Relaxed structures: P63/mmc La(0001) on P-6m2 ZrTe(10-10)

6 cells of La(0001) on 5 of ZrTe(10-10), with [11-20] along [1-210]; the film is strained by +0.9% and −0.6% in the plane and +0.0% along its normal. The learned potential PET-MAD placed the film on the substrate, for up to three pairs of terminations. DFT then relaxed up to 6 Å on each side of the interface, with the rest of the substrate held and the rest of the film rigid, and the same atoms of each slab alone.

The interface (La24Te20Zr20), relaxed in r2SCAN+rVV10:
64
Lattice="3.7854 0 0 0 19.3674 0 0 0 35.84" pbc="T T F"
Zr 1.881 0.001 7.018
Zr 1.881 3.875 7.018
Zr 1.881 7.748 7.018
Zr 1.881 11.622 7.018
Zr 1.881 15.495 7.018
Te 3.775 1.937 7.769
Te 3.775 5.81 7.769
Te 3.775 9.684 7.769
Te 3.775 13.557 7.769
Te 3.775 17.431 7.769
Zr 3.783 -0.001 9.978
Zr 3.783 3.872 9.978
Zr 3.783 7.746 9.978
Zr 3.783 11.619 9.978
Zr 3.783 15.493 9.978
Te 1.89 1.936 11.094
Te 1.89 5.809 11.094
Te 1.89 9.683 11.094
Te 1.89 13.556 11.094
Te 1.89 17.43 11.094
Zr 1.888 0.009 13.302
Zr 1.893 3.855 13.275
Zr 1.896 7.745 13.272
Zr 1.895 11.635 13.274
Zr 1.888 15.485 13.297
Te 0.004 5.768 14.327
Te 0.005 9.721 14.321
Te 3.785 1.951 14.405
Te 3.784 13.544 14.391
Te 3.775 17.429 14.376
Zr 0.025 7.746 16.37
Zr 3.768 0.004 16.541
Zr 3.757 15.477 16.532
Zr 0.013 3.917 16.593
Zr 0.013 11.59 16.57
Te 1.914 5.941 17.699
Te 1.918 9.574 17.688
Te 1.829 17.419 17.695
Te 1.912 1.953 17.761
Te 1.9 13.53 17.764
La 0.065 7.735 19.945
La 0.054 14.235 20.313
La 3.591 17.528 20.263
La 0.084 1.32 20.352
La 2.023 4.25 20.363
La 1.99 11.232 20.38
La 2.323 6.929 23.142
La 0.463 10.066 23.19
La 2.292 0.352 23.308
La 0.506 3.626 23.32
La 2.408 13.447 23.315
La 0.908 16.563 23.331
La 0.543 1.246 26.3
La 2.436 4.474 26.3
La 0.543 7.702 26.3
La 2.436 10.93 26.3
La 0.543 14.158 26.3
La 2.436 17.386 26.3
La 2.428 2.36 29.064
La 0.535 5.588 29.064
La 2.428 8.816 29.064
La 0.535 12.044 29.064
La 2.428 15.272 29.064
La 0.535 18.5 29.064

The strained slab of P63/mmc La(0001) alone (La24), relaxed in r2SCAN+rVV10:
24
Lattice="3.7854 0 0 0 19.3674 0 0 0 21.6" pbc="T T F"
La 2.832 1.812 6.155
La 0.937 5.07 6.176
La 2.83 8.261 6.155
La 0.936 11.528 6.178
La 2.829 14.719 6.159
La 0.938 17.983 6.176
La 0.938 2.703 8.983
La 2.828 5.902 9.04
La 0.936 9.158 8.982
La 2.826 12.356 9.038
La 0.934 15.616 8.985
La 2.826 18.813 9.034
La 2.837 1.772 12.308
La 0.945 5 12.308
La 2.837 8.228 12.308
La 0.945 11.456 12.308
La 2.837 14.684 12.308
La 0.945 17.912 12.308
La 0.937 2.886 15.072
La 2.83 6.114 15.072
La 0.937 9.342 15.072
La 2.83 12.57 15.072
La 0.937 15.798 15.072
La 2.83 19.026 15.072
